Relaxed structures from a DFT study of an N vacancy near the interface of Si3N4 on the polar faces of Al0.25Ga0.75N

They can include metastable forms and reference structures, such as a clean host or a free molecule. Learned potentials proposed many of the starting structures, and made any amorphous part.

A periodic cell (Al40Ga110H42N291Si100, charge -1), relaxed in HSE06:
583
Lattice="11.0371 11.4701 0 -11.9201 11.4701 0 -0.3003 -0.2072 23.7841" pbc="T T T"
H -4.098 10.282 0.043
H 7.29 10.311 0.015
N 0.045 6.609 0.512
N -1.726 12.659 0.51
N 9.77 12.658 0.468
N -0.401 18.089 0.539
N -2.294 4.392 0.672
N -2.744 15.87 0.687
N -5.838 16.47 0.738
N 0.775 3.497 0.807
N 2.124 8.886 0.841
N -0.916 9.669 0.833
N -7.186 11.069 0.82
N 4.306 11.067 0.768
N -4.91 13.428 0.806
N 6.553 13.442 0.804
N -8.052 14.149 0.767
N 3.396 14.171 0.842
N 5.646 16.482 0.762
N -1.352 21.139 0.827
N 3.107 5.789 0.945
N -3.173 7.358 0.917
N -6.236 8.03 0.936
N 5.247 8.031 0.905
N 0.309 14.981 0.859
N -3.615 18.831 0.914
N 1.685 20.355 0.861
N -3.996 10.401 1.036
N 7.474 10.413 1.001
N -10.277 11.872 0.964
N 1.195 11.873 0.982
N 2.66 17.262 0.981
Ga 8.31 13.952 1.231
Al 0.413 1.665 1.348
Ga -1.334 7.84 1.321
Al -2.221 10.962 1.344
Al 9.258 10.959 1.31
Ga -3.162 13.953 1.252
Ga -1.777 19.314 1.328
Ga 2.609 4.061 1.408
Ga -0.506 4.848 1.37
Ga -3.64 5.556 1.432
Al 4.771 6.251 1.431
Ga 1.791 7.031 1.354
Al 0.839 10.175 1.428
Ga -5.379 11.725 1.421
Ga 6.098 11.735 1.416
Ga -8.555 12.364 1.441
Ga 2.924 12.351 1.442
Al -0.037 13.139 1.369
Ga -6.222 14.638 1.378
Ga 5.248 14.65 1.4
Ga -0.968 16.335 1.4
Ga -4.095 17.028 1.425
Ga 1.345 18.51 1.374
Al 0.403 21.645 1.426
Ga 6.991 8.622 1.535
Ga -7.583 9.312 1.524
Ga 3.903 9.317 1.487
Ga 2.135 15.55 1.464
Al 4.324 17.727 1.46
Ga -4.491 8.614 1.557
N 9.229 10.93 3.23
N 8.353 13.976 3.245
N 0.359 1.749 3.266
N -0.507 4.834 3.288
N -1.374 7.829 3.286
N 0.862 10.062 3.335
N -2.246 10.927 3.257
N -0.083 13.218 3.287
N -3.125 13.978 3.263
N -6.256 14.78 3.344
N -0.956 16.31 3.316
N -1.818 19.303 3.291
N 0.421 21.538 3.336
N 2.585 4.038 3.371
N -3.65 5.536 3.36
N 4.83 6.319 3.358
N 1.736 7.1 3.356
N 6.949 8.606 3.444
N -7.58 9.311 3.445
N 3.899 9.312 3.414
N -5.389 11.664 3.375
N 6.086 11.667 3.366
N -8.426 12.422 3.387
N 3.055 12.416 3.389
N 5.222 14.784 3.359
N 2.135 15.515 3.413
N -4.097 17.009 3.356
N 4.388 17.79 3.382
N 1.291 18.575 3.377
N -4.528 8.602 3.465
Ga 0.813 3.513 3.946
Ga -2.269 4.277 3.938
Al 3.045 5.815 3.894
Ga -0.93 9.633 3.936
Ga -10.233 11.91 3.912
Ga 1.246 11.907 3.916
Ga 9.658 12.705 3.934
Ga -4.92 13.474 3.924
Ga 6.56 13.475 3.921
Ga -2.719 15.751 3.949
Al 2.601 17.291 3.919
Ga -1.374 21.109 3.927
Ga -0.03 6.595 3.978
Ga -3.144 7.33 3.976
Al -6.26 8.068 4.025
Al 5.217 8.068 4.003
Al 2.141 8.84 3.99
Ga -4.023 10.425 3.977
Ga 7.455 10.427 3.961
Ga -7.131 11.138 4.037
Ga 4.347 11.133 4.031
Ga -1.821 12.706 3.952
Ga -8.012 14.22 3.982
Ga 3.463 14.217 3.991
Ga 0.361 14.984 3.969
Al -5.831 16.515 3.962
Al 5.651 16.517 3.975
Ga -0.475 18.071 3.993
Ga -3.59 18.802 3.968
Al 1.696 20.314 4.005
N 2.998 5.835 5.83
N -5.814 16.506 5.85
N -1.382 1.223 5.888
N 0.776 3.541 5.905
N -2.226 4.295 5.892
N -0.032 6.552 5.93
N -3.142 7.354 5.914
N -6.285 8.123 5.903
N 5.192 8.123 5.884
N -9.316 8.847 5.905
N 2.165 8.844 5.891
N -0.943 9.643 5.886
N -4.057 10.45 5.929
N 7.423 10.451 5.915
N -10.226 11.927 5.888
N 1.252 11.924 5.892
N -1.824 12.692 5.904
N -4.933 13.423 5.9
N 6.547 13.423 5.896
N -8.025 14.217 5.925
N 3.454 14.215 5.933
N 0.333 15.009 5.925
N -2.669 15.766 5.901
N 5.667 16.508 5.861
N 2.558 17.308 5.851
N -0.474 18.024 5.945
N -3.585 18.825 5.906
N -1.387 21.116 5.88
N -7.11 11.126 5.989
N 4.369 11.123 5.982
Ga 0.385 1.735 6.547
Ga -2.717 2.495 6.506
Ga 2.569 4.047 6.511
Al -0.496 4.797 6.513
Ga -3.604 5.552 6.497
Ga -6.705 6.314 6.519
Ga 4.772 6.313 6.502
Al 1.721 7.086 6.478
Ga -1.365 7.866 6.533
Ga -4.502 8.639 6.51
Ga 6.976 8.639 6.495
Al -7.584 9.361 6.526
Al 3.894 9.359 6.515
Ga -10.649 10.143 6.545
Ga 0.832 10.139 6.545
Ga -2.268 10.91 6.548
Ga 9.21 10.913 6.538
Al -5.373 11.68 6.535
Al 6.106 11.679 6.526
Ga -3.16 13.965 6.515
Ga -6.251 14.724 6.529
Ga 5.228 14.724 6.532
Ga 2.127 15.517 6.523
Al -0.938 16.267 6.524
Ga -4.048 17.023 6.491
Al 1.28 18.559 6.493
Ga -1.809 19.339 6.531
Ga -8.468 12.431 6.561
Ga 3.011 12.428 6.561
Ga -0.056 13.203 6.559
N -2.725 2.503 8.449
N -0.493 4.791 8.409
N -3.655 5.554 8.433
N 1.72 7.094 8.369
N 6.945 8.626 8.439
N -7.558 9.33 8.417
N 3.918 9.329 8.404
N -5.385 11.688 8.44
N 6.093 11.686 8.43
N -0.93 16.259 8.419
N -4.095 17.023 8.426
N 1.284 18.565 8.383
N 0.412 1.701 8.518
N 2.606 4.007 8.472
N -6.654 6.315 8.478
N 4.824 6.315 8.463
N -1.378 7.908 8.474
N -4.536 8.627 8.454
N -10.637 10.19 8.517
N 0.843 10.188 8.518
N -2.27 10.912 8.5
N 9.208 10.915 8.489
N -8.501 12.471 8.523
N 2.98 12.47 8.523
N -0.027 13.169 8.529
N -3.166 13.972 8.457
N -6.292 14.753 8.487
N 5.188 14.754 8.49
N 2.168 15.477 8.484
N -1.817 19.38 8.472
Ga -2.284 4.311 9.026
Ga -0.043 6.602 9.023
Ga -3.169 7.36 9.02
Al -6.259 8.09 9.033
Al 5.221 8.092 9.014
Ga -2.723 15.782 9.028
Al -5.815 16.503 9.043
Ga -0.482 18.072 9.025
Ga -3.61 18.827 9.011
Ga -1.395 1.236 9.103
Ga 0.836 3.516 9.119
Al -5.376 5.033 9.055
Ga 3.015 5.816 9.075
Ga -9.328 8.858 9.109
Ga 2.151 8.854 9.104
Ga -4.056 10.41 9.093
Ga 7.424 10.409 9.08
Ga -7.17 11.135 9.069
Ga 4.308 11.133 9.06
Ga -1.835 12.704 9.111
Ga -4.942 13.47 9.097
Ga 6.536 13.468 9.089
Al -8.027 14.229 9.097
Al 3.454 14.227 9.102
Ga 0.4 14.985 9.133
Ga 2.579 17.284 9.094
Ga -0.922 9.691 9.194
Al -10.208 11.924 9.161
Al 1.274 11.921 9.165
Ga -1.364 21.164 9.188
N -2.293 4.32 10.949
N -5.358 5.005 10.949
N -0.029 6.646 10.948
N -3.146 7.388 10.929
N -6.274 8.091 10.921
N 5.209 8.098 10.899
N -2.725 15.79 10.949
N -5.793 16.476 10.935
N -0.46 18.114 10.947
N -3.582 18.851 10.918
N -1.419 1.3 11.046
N 2.955 5.85 11.019
N 7.425 10.415 11.043
N 4.262 11.05 11
N -7.217 11.054 11.009
N -8.027 14.243 10.996
N 3.458 14.236 11
N 2.522 17.316 11.039
N 0.805 3.502 11.111
N -9.306 8.814 11.076
N 2.173 8.806 11.072
N -4.056 10.419 11.056
N -10.245 11.925 11.081
N 1.241 11.921 11.084
N -1.856 12.766 11.052
N -4.887 13.46 11.07
N 6.591 13.453 11.058
N 0.377 14.968 11.13
N -0.927 9.755 11.212
N -1.369 21.229 11.205
Ga -0.522 4.871 11.525
Ga 4.778 6.287 11.521
Ga -0.952 16.338 11.533
Al 0.345 1.713 11.637
Al -2.7 2.585 11.573
Ga -3.627 5.628 11.587
Ga -6.701 6.279 11.569
Ga -1.393 7.904 11.613
Ga -4.505 8.604 11.573
Ga 6.981 8.598 11.556
Al -7.56 9.272 11.605
Al 3.921 9.269 11.595
Ga -5.462 11.647 11.609
Ga 6.018 11.641 11.594
Al -0.091 13.178 11.648
Al -3.132 14.057 11.578
Ga -6.261 14.71 11.626
Ga 5.222 14.701 11.631
Ga -4.061 17.092 11.587
Ga -1.826 19.371 11.596
Al 1.658 7.075 11.675
Ga -8.459 12.442 11.704
Ga 3.028 12.438 11.703
Al 1.227 18.549 11.676
Ga 2.584 4.065 11.759
Ga -2.352 11.03 11.765
Ga 9.124 11.031 11.753
Ga 2.162 15.531 11.785
Ga -10.544 10.122 11.869
Ga 0.939 10.119 11.868
H 0.228 1.528 13.216
H -0.199 12.965 13.224
H -8.267 12.593 13.279
H 3.253 12.593 13.284
N -2.549 2.959 13.377
N 5 6.138 13.407
N 6.979 8.283 13.44
N -5.837 11.513 13.444
N 5.647 11.506 13.426
N -2.942 14.426 13.377
N -0.703 5.212 13.451
N -3.42 5.786 13.502
N -6.471 6.124 13.467
N 1.366 7.167 13.548
N -1.515 7.826 13.507
N -4.519 8.303 13.464
N 4.049 8.703 13.545
N -1.115 16.683 13.457
N -3.838 17.239 13.502
N 0.952 18.64 13.542
N -1.934 19.29 13.484
N 2.891 4.328 13.631
N -7.437 8.705 13.56
N -6.375 14.649 13.738
N 5.13 14.618 13.729
N 2.517 15.757 13.656
N -9.918 9.842 13.823
N 1.569 9.839 13.807
N -2.892 11.466 13.81
N 8.572 11.486 13.801
H -0.04 4.547 13.877
Si -2.346 4.579 13.928
H -7.229 9.639 13.946
H 4.245 9.637 13.938
H -5.411 14.938 13.938
H 6.102 14.865 13.941
Si -2.751 16.042 13.941
H -0.453 16.017 13.888
Si -3.112 7.429 14.028
Si 5.484 7.634 14.029
Si -3.527 18.888 14.006
Si -0.241 6.852 14.121
Si -6.009 7.639 14.058
Si -0.655 18.327 14.108
Si 4.113 16.135 14.219
Si -7.436 16.189 14.168
H 0.43 2.673 14.299
Si 2.373 8.351 14.31
H 0.022 14.121 14.323
Si 1.93 19.829 14.327
H -2.152 10.967 14.361
H 9.313 10.999 14.357
Si -4.524 11.214 14.504
Si 6.949 11.207 14.489
Si 5.162 12.833 14.463
Si -6.278 12.864 14.473
Si -3.033 13.2 14.554
Si 8.391 13.209 14.561
N 0.532 3.408 15.008
N 0.123 14.877 15.006
Si 2.145 3.946 15.118
Si -10.584 10.62 15.121
Si 0.887 10.601 15.108
N -4.618 12.889 15.111
N 6.817 12.872 15.148
Si 1.738 15.393 15.125
N -10.391 12.296 15.363
N 1.08 12.267 15.392
N -0.814 10.643 15.517
N -1.25 22.15 15.532
N -2.301 4.323 15.593
N -2.7 15.79 15.606
N 5.692 7.67 15.74
N -3.06 7.882 15.738
N 2.932 14.224 15.705
N -8.565 14.263 15.67
N -3.451 19.352 15.706
N -1.387 1.85 15.756
N -5.819 7.712 15.768
N 6.585 10.196 15.788
N -4.915 10.252 15.842
N -7.248 12.03 15.788
N 4.213 11.958 15.775
N -1.791 13.319 15.763
N 4.582 4.968 15.87
N -0.431 6.793 15.87
N 4.272 16.316 15.95
N -0.806 18.306 15.851
Si -0.887 3.47 16.023
N 2.806 8.032 15.993
N -8.688 8.075 16.023
Si -0.092 0.838 16.126
Si -8.892 12.699 16.111
Si 2.572 12.665 16.147
Si -1.28 14.943 16.056
H -2.475 5.105 16.207
Si -0.546 12.262 16.162
H -2.862 16.58 16.216
N 1.527 16.757 16.233
N 1.891 5.251 16.291
Si 7.035 8.607 16.287
Si -4.48 8.651 16.324
H -5.227 14.222 16.434
Si 4.37 7.93 16.733
N 1.257 9.979 16.73
Si -7.36 14.935 16.713
Si -2.093 19.094 16.732
Si -1.714 7.587 16.762
Si -7.131 7.969 16.773
N -10.212 10.043 16.764
Si -6.274 10.937 16.829
Si 5.262 10.878 16.782
Si 4.094 14.827 16.84
H 5.987 13.549 16.95
Si 0.437 5.757 17.019
Si 0.07 17.255 16.994
Si 3.386 5.426 17.072
Si -0.392 10.171 17.139
Si 3.007 16.88 17.055
N -5.914 14.278 17.186
Si -0.821 21.709 17.157
Si 2.501 9.155 17.439
N -7.284 9.621 17.41
N 4.229 9.579 17.356
N -0.449 4.217 17.469
Si -9.003 9.181 17.483
N -0.806 15.748 17.458
N 5.246 13.85 17.585
H -4.678 6.052 17.688
H -5.051 17.539 17.676
N -1.232 8.915 17.793
N -9.299 12.814 17.753
N 2.108 12.842 17.784
N -1.631 20.425 17.789
N -0.139 0.358 17.854
N -0.6 11.73 17.86
N -2.471 17.947 17.919
N 3.574 3.992 18.035
N -2.096 6.431 17.958
N 4.036 6.722 17.956
N -4.486 8.841 18.041
N 7.077 8.79 18.002
N 6.366 11.605 18.044
N 3.617 18.184 17.966
H 1.465 12.149 18.141
H -3.728 13.6 18.075
N 3.055 15.488 18.062
N -5.316 11.654 18.151
H -9.856 12.076 18.153
N 0.575 6.763 18.437
Si -5.107 13.397 18.441
N 0.2 18.274 18.415
Si -3.925 17.504 18.629
Si -3.573 6.006 18.66
Si 7.359 10.388 18.733
H 8.248 13.62 18.666
Si -4.232 10.447 18.797
Si -9.113 14.147 18.788
Si 2.256 14.197 18.807
Si -1.434 3.9 18.912
Si -1.771 15.35 18.946
N -1.837 2.223 19.008
Si 5.39 12.767 19.027
N -1.929 13.758 19.105
N -3.127 4.451 19.224
Si -0.923 6.519 19.249
N -9.347 8.846 19.238
N 2.108 8.845 19.18
N -3.459 15.998 19.25
Si -1.308 18.001 19.213
Si -1.097 0.706 19.279
N 8.979 10.699 19.349
Si -1.561 12.207 19.284
N -2.576 10.715 19.361
Si -1.434 9.324 19.485
Si -1.814 20.783 19.496
Si 6.508 8.138 19.562
Si -5.033 8.164 19.593
Si 4.281 6.284 19.671
Si 3.822 17.706 19.684
N 1.443 3.01 19.825
Si 1.594 7.265 19.771
N 4.524 11.353 19.817
Si 1.174 18.728 19.8
N -0.517 4.965 19.923
N -7.929 13.592 19.878
N 3.502 13.684 19.872
N 0.977 14.505 19.922
N -0.898 16.498 19.933
N -5.371 14.096 20.028
N 4.985 16.346 20.038
N -6.489 16.402 20.024
N 2.561 5.86 20.095
N -4.021 6.89 20.09
N 4.902 7.931 20.12
N 2.131 17.322 20.146
N -4.412 18.346 20.089
N -1.613 7.785 20.179
N -6.623 7.864 20.185
N -4.968 9.793 20.21
N 6.652 9.759 20.173
N 5.994 13.934 20.249
N -2.011 19.249 20.162
Si -4.37 4.043 20.308
N -9.655 11.717 20.342
Si -4.752 15.681 20.297
Si 1.173 4.634 20.442
N -0.054 9.884 20.417
Si 1.691 10.058 20.415
N 1.682 11.788 20.367
Si -9.771 10.013 20.511
Si -7.912 11.986 20.519
Si -6.92 14.761 20.488
Si 0.729 16.13 20.502
N -0.481 21.362 20.466
Si 3.321 12.162 20.65
Si 4.478 14.799 20.62
Si 4.779 9.726 20.654
Si -6.878 9.56 20.816
Si 1.249 1.545 20.876
Si 0.662 13.049 20.949
N -0.416 0.942 20.978
H -0.404 10.698 20.953
H -0.825 22.197 20.955
N -0.921 12.317 21.115
Si -2.821 7.374 21.316
H 0.133 8.204 21.33
Si -3.211 18.843 21.312
N 0.684 7.347 21.379
N 0.259 18.819 21.405
H -0.29 19.676 21.361
N 3.126 9.878 21.524
N -8.487 9.678 21.753
Si -4.302 10.073 21.795
Si 7.273 10.085 21.766
N -4.134 4.316 22.045
N 7.968 11.736 22.004
N -4.561 15.833 22.044
N -3.594 11.711 22.096
N 0.798 4.802 22.159
N -1.939 6.013 22.195
N -3.345 8.724 22.176
N 8.21 8.736 22.178
N -7.326 15.002 22.172
N 0.348 16.283 22.215
N -2.364 17.493 22.213
N -6.03 10.021 22.338
N 5.533 10.14 22.257
N -7.764 12.311 22.253
H 7.162 12.314 22.261
N 3.62 12.402 22.324
N 4.049 15.089 22.261
Si -1.627 1.245 22.359
N 1.725 2.252 22.377
N -1.352 3.018 22.372
H -6.037 6.12 22.393
H 5.386 6.093 22.387
Si -2.115 12.685 22.4
N 1.221 13.738 22.442
N -1.811 14.486 22.413
Si -0.165 6.208 22.463
H -4.37 12.266 22.47
Si -0.601 17.692 22.489
Si -2.514 4.388 22.683
Si -2.949 15.867 22.695
Si 4.047 10.816 22.799
Si -8.424 13.792 22.813
Si -6.169 16.181 22.756
Si 5.309 16.203 22.789
Si 0.413 3.312 22.862
Si -7.498 10.749 22.864
Si 2.965 13.862 22.908
Si -0.079 14.802 22.915
H 1.89 8.68 23.605
H -1.259 9.464 23.595
H 1.487 20.16 23.624
H -1.694 20.914 23.589
H -3.539 7.325 23.694
H -6.51 7.901 23.702
H 4.979 7.881 23.67
H -3.964 18.788 23.688
